Relaxed structures: P63mc PbI2(0001) [4H polytype] on R-3m RbLuS2(0001)

3 cells of PbI2(0001) on 4 of RbLuS2(0001), with [01-10] along [1-210]; the film is strained by −0.2% and −0.2% in the plane and +0.3% along its normal. The learned potential PET-MAD placed the film on the substrate, for up to three pairs of terminations. DFT then relaxed up to 6 Å on each side of the interface, with the rest of the substrate held and the rest of the film rigid, and the same atoms of each slab alone.

The interface (24 I, 12 Lu, 12 Pb, 12 Rb and 24 S atoms), relaxed in r2SCAN+rVV10:
84
Lattice="-7.8972 0 0 3.9486 -6.8392 0 0 0 64" pbc="T T F"
Rb -1.996 -3.432 6.975
Rb -3.97 -0.012 6.975
S -0.002 -4.559 9.044
S -1.976 -1.139 9.044
S -3.958 -4.562 9.053
S -5.932 -1.142 9.053
Lu -1.998 -5.71 10.508
Lu 1.981 -5.695 10.487
Lu -3.973 -2.29 10.508
Lu 0.007 -2.275 10.487
S 0.003 -6.835 11.954
S -1.971 -3.415 11.954
S 1.962 -3.424 11.955
S -0.012 -0.004 11.955
Rb -3.949 -4.559 14.273
Rb 0 -4.559 14.273
Rb -5.923 -1.14 14.273
Rb -1.974 -1.14 14.273
S -1.974 -5.699 16.631
S 1.974 -5.699 16.631
S -3.949 -2.28 16.631
S 0 -2.28 16.631
Lu -1.974 -3.42 18.073
Lu 1.974 -3.42 18.073
Lu -3.949 0 18.073
Lu 0 0 18.073
S -3.949 -4.559 19.515
S 0 -4.559 19.515
S -5.923 -1.14 19.515
S -1.974 -1.14 19.515
Rb -1.974 -5.699 21.873
Rb 1.974 -5.699 21.873
Rb -3.949 -2.28 21.873
Rb 0 -2.28 21.873
S -3.943 -6.836 24.215
S -5.916 -3.416 24.211
S -1.983 -3.422 24.221
S -3.954 -0.007 24.221
Lu -3.972 -4.567 25.677
Lu 0.014 -4.55 25.653
Lu -5.943 -1.153 25.676
Lu -1.96 -1.129 25.665
S -1.987 -5.703 27.075
S 1.97 -5.694 27.09
S -3.954 -2.277 27.099
S 0 -2.281 27.088
Rb -0.025 -6.799 29.184
Rb -1.956 -3.451 29.177
I -3.06 -6.323 32.033
I 0.848 -4.059 32.037
I -3.084 -1.792 32.226
Pb 2.222 -6.278 33.992
Pb -1.73 -4.115 34.042
Pb -5.777 -1.769 34.006
I -0.407 -6.372 35.865
I -4.392 -4.022 35.867
I -0.474 -1.749 35.867
I -3.078 -6.319 39.159
I 0.871 -4.039 39.159
I -3.077 -1.759 39.159
Pb -0.445 -6.319 41.045
Pb -4.394 -4.039 41.045
Pb -0.445 -1.759 41.045
I 2.187 -6.319 42.932
I -1.761 -4.039 42.932
I -5.71 -1.759 42.932
I -3.078 -6.319 46.24
I 0.871 -4.039 46.24
I -3.077 -1.759 46.24
Pb 2.187 -6.319 48.126
Pb -1.761 -4.039 48.126
Pb -5.71 -1.759 48.126
I -0.445 -6.319 50.013
I -4.394 -4.039 50.013
I -0.445 -1.759 50.013
I -3.077 -6.321 53.341
I 0.871 -4.042 53.341
I -3.077 -1.762 53.341
Pb -0.443 -6.321 55.225
Pb -4.392 -4.042 55.225
Pb -0.443 -1.762 55.225
I 2.188 -6.322 57.114
I -1.76 -4.042 57.114
I -5.709 -1.762 57.114

The strained slab of P63mc PbI2(0001) [4H polytype] alone (24 I and 12 Pb atoms), relaxed in r2SCAN+rVV10:
36
Lattice="-7.8972 0 0 3.9486 -6.8392 0 0 0 38.4" pbc="T T F"
I -3.105 -6.345 6.661
I 0.844 -4.066 6.661
I -3.105 -1.786 6.661
Pb 2.161 -6.344 8.552
Pb -1.787 -4.065 8.552
Pb -5.736 -1.785 8.552
I -0.473 -6.344 10.442
I -4.421 -4.064 10.442
I -0.473 -1.784 10.442
I -3.105 -6.344 13.783
I 0.843 -4.064 13.783
I -3.105 -1.784 13.783
Pb -0.473 -6.344 15.669
Pb -4.422 -4.064 15.669
Pb -0.473 -1.784 15.669
I 2.159 -6.344 17.557
I -1.789 -4.064 17.557
I -5.738 -1.784 17.557
I -3.105 -6.344 20.864
I 0.843 -4.064 20.864
I -3.105 -1.784 20.864
Pb 2.159 -6.344 22.75
Pb -1.789 -4.064 22.75
Pb -5.738 -1.784 22.75
I -0.473 -6.344 24.637
I -4.422 -4.064 24.637
I -0.473 -1.784 24.637
I -3.105 -6.346 27.965
I 0.843 -4.066 27.965
I -3.105 -1.787 27.965
Pb -0.471 -6.346 29.849
Pb -4.42 -4.066 29.849
Pb -0.471 -1.787 29.849
I 2.16 -6.347 31.739
I -1.788 -4.067 31.739
I -5.737 -1.787 31.739
